Relaxed crystal structures

In4AsP3 (Amm2), relaxed in r2SCAN:
{"group": "Amm2", "cell": {"a": 4.211, "b": 8.424, "c": 11.914}, "sites": [["In", "2a", 0, 0, 0], ["In", "2a", 0, 0, 0.4954], ["In", "4e", 0.5, 0.2456, 0.2438], ["As", "2b", 0.5, 0, 0.8704], ["P", "2b", 0.5, 0, 0.371], ["P", "4d", 0, 0.2494, 0.6208]]}

In4AsP3 (P-43m), relaxed in r2SCAN:
{"group": "P-43m", "cell": {"a": 5.956}, "sites": [["As", "1a", 0, 0, 0], ["P", "3c", 0, 0.5, 0.5], ["In", "4e", 0.2538, 0.2538, 0.2538]]}

In2SbP (I-42d), relaxed in r2SCAN:
{"group": "I-42d", "cell": {"a": 6.235, "c": 12.38}, "sites": [["In", "8d", 0.2833, 0.25, 0.125], ["Sb", "4a", 0, 0, 0], ["P", "4b", 0, 0, 0.5]]}

In2BiP (I-42d), relaxed in r2SCAN:
{"group": "I-42d", "cell": {"a": 6.346, "c": 12.488}, "sites": [["In", "8d", 0.2925, 0.25, 0.125], ["Bi", "4a", 0, 0, 0], ["P", "4b", 0, 0, 0.5]]}
